Relaxed surfaces of ScC3Nb2MoH (R3m)

Miller indices refer to the conventional cell with roughly a = 3.1 Å, c = 30.5 Å. A slab's termination, or an adsorbate's site, needn't be the most stable one. Unless it was free, the lattice is the bulk crystal's, which may come from another functional.

A (0001) slab (6 C, 2 H, 2 Mo, 4 Nb and 2 Sc atoms), relaxed in PBEsol with the first 8 atoms held:
16
Lattice="3.1206 0 0 -1.5603 2.7025 0 0 0 33.8821" pbc="T T F"
C 1.56 0.901 12.636
Mo 0 1.802 13.848
C 0 0 15.109
Nb 1.56 0.901 16.211
H 0 1.802 17.671
Nb 0 0 18.872
C 1.56 0.901 20.035
Sc 0 1.802 21.463
H 0 0 7.665
Nb 1.56 0.901 8.654
C 0 1.802 9.821
Sc 0 0 11.232
C 0 0 22.85
Mo 1.56 0.901 24.047
C 0 1.802 25.35
Nb 0 0 26.393

A (01-18) slab (15 C, 5 H, 5 Mo, 10 Nb and 5 Sc atoms), relaxed in PBEsol with the first 8 atoms held:
40
Lattice="3.1206 0 0 0 12.5061 0 0 0 23.8885" pbc="T T F"
Nb 1.56 7.726 11.873
Nb 1.56 10.939 11.934
C 0 12.409 11.867
Sc 1.56 1.589 11.954
C 0 3.247 12.021
Mo 1.56 4.757 11.983
C 0 6.306 11.974
H 0 9.439 11.978
C 0 2.949 7.403
H 0 12.392 7.446
Sc 1.56 4.765 7.531
C 0 9.394 7.465
Nb 1.56 1.602 7.58
C 0 6.389 7.57
Nb 1.56 10.808 7.621
Mo 1.56 7.867 7.77
C 1.56 1.498 9.641
Nb 0 9.331 9.707
H 1.56 11.024 9.713
Sc 0 3.163 9.764
C 1.56 4.814 9.785
Mo 0 6.296 9.791
C 1.56 7.867 9.771
Nb 0 12.482 9.756
Mo 0 3.215 14.137
Nb 0 6.189 14.077
C 1.56 10.845 14.121
Sc 0 12.49 14.125
C 1.56 1.666 14.222
C 1.56 4.732 14.183
Nb 0 9.377 14.158
H 1.56 7.861 14.258
Mo 1.56 1.638 16.192
Nb 1.56 4.567 16.244
Nb 1.56 7.878 16.239
C 0 0.195 16.444
C 0 9.229 16.41
Sc 1.56 11.033 16.405
C 0 3.178 16.479
H 0 6.181 16.493

A (01-15) slab (15 C, 5 H, 5 Mo, 10 Nb and 5 Sc atoms), relaxed in PBEsol with the first 15 atoms held:
40
Lattice="3.1206 0 0 1.5603 11.1693 0 0 0 26.9251" pbc="T T F"
C 3.121 6.251 11.19
Sc 1.56 4.612 11.452
C 3.121 2.942 11.701
Nb 1.56 1.515 12.056
H 3.121 0.053 12.396
Nb 3.121 9.523 12.632
C 1.56 8.151 13.011
Mo 3.121 6.634 13.327
C 1.56 5.162 13.663
Sc 3.121 3.523 13.925
C 1.56 1.853 14.174
Nb 3.121 0.425 14.529
H 3.121 10.132 14.869
Nb 1.56 8.433 15.105
C 3.121 7.061 15.484
H 3.121 1.755 7.645
Nb 1.56 0.5 7.995
C 1.56 10.238 8.042
Mo 3.121 8.833 8.625
C 1.56 7.364 8.698
Sc 3.121 5.775 8.97
C 1.56 4.066 9.181
Nb 3.121 2.719 9.543
H 1.56 1.174 9.85
Nb 1.56 10.664 10.237
C 3.121 9.213 10.566
Mo 1.56 7.674 10.906
Mo 1.56 5.559 15.741
C 3.121 4.053 16.117
Sc 1.56 2.388 16.355
C 3.121 0.785 16.666
Nb 3.121 10.509 16.965
H 1.56 8.978 17.331
Nb 3.121 7.288 17.607
C 1.56 5.937 18.049
Mo 3.121 4.396 18.057
C 1.56 3.032 18.591
Sc 3.121 1.412 18.865
Nb 1.56 9.477 19.232
C 3.121 10.81 19.204

A (0 1 -1 11) slab (18 C, 6 H, 6 Mo, 12 Nb and 6 Sc atoms), relaxed in PBEsol with the first 18 atoms held:
48
Lattice="3.1206 0 0 1.5603 14.2358 0 0 0 26.3526" pbc="T T F"
H 1.56 0.212 11.141
Nb 3.121 1.702 11.331
C 1.56 3.164 11.493
Sc 3.121 4.816 11.84
C 1.56 6.444 12.164
Mo 3.121 7.941 12.361
C 1.56 9.473 12.592
Nb 3.121 10.892 12.712
H 1.56 12.567 13.082
Nb 3.121 14.056 13.271
C 3.121 1.282 13.433
Sc 1.56 2.935 13.781
C 3.121 4.563 14.104
Mo 1.56 6.06 14.301
C 3.121 7.592 14.532
Nb 1.56 9.011 14.653
H 3.121 10.686 15.022
Nb 1.56 12.175 15.211
Nb 3.121 5.652 7.518
C 1.56 6.972 7.564
Sc 3.121 8.72 7.986
C 1.56 10.284 8.257
C 1.56 13.247 8.619
Mo 3.121 11.7 8.686
Nb 1.56 0.374 8.981
H 3.121 2.006 9.181
Nb 1.56 3.528 9.419
C 3.121 5.014 9.446
Sc 1.56 6.732 9.931
C 3.121 8.337 10.203
Mo 1.56 9.809 10.441
C 3.121 11.368 10.658
Nb 1.56 12.823 10.824
C 3.121 13.626 15.407
Sc 3.121 1.006 15.661
C 1.56 2.659 16.012
Mo 3.121 4.2 16.193
C 1.56 5.747 16.509
Nb 3.121 7.195 16.606
Nb 3.121 10.376 17.008
H 1.56 8.76 17.078
C 1.56 11.68 17.417
Sc 3.121 13.429 17.694
Mo 1.56 2.27 17.949
C 3.121 0.817 17.995
C 3.121 3.691 18.496
Nb 1.56 5.104 18.461
H 3.121 6.451 18.735
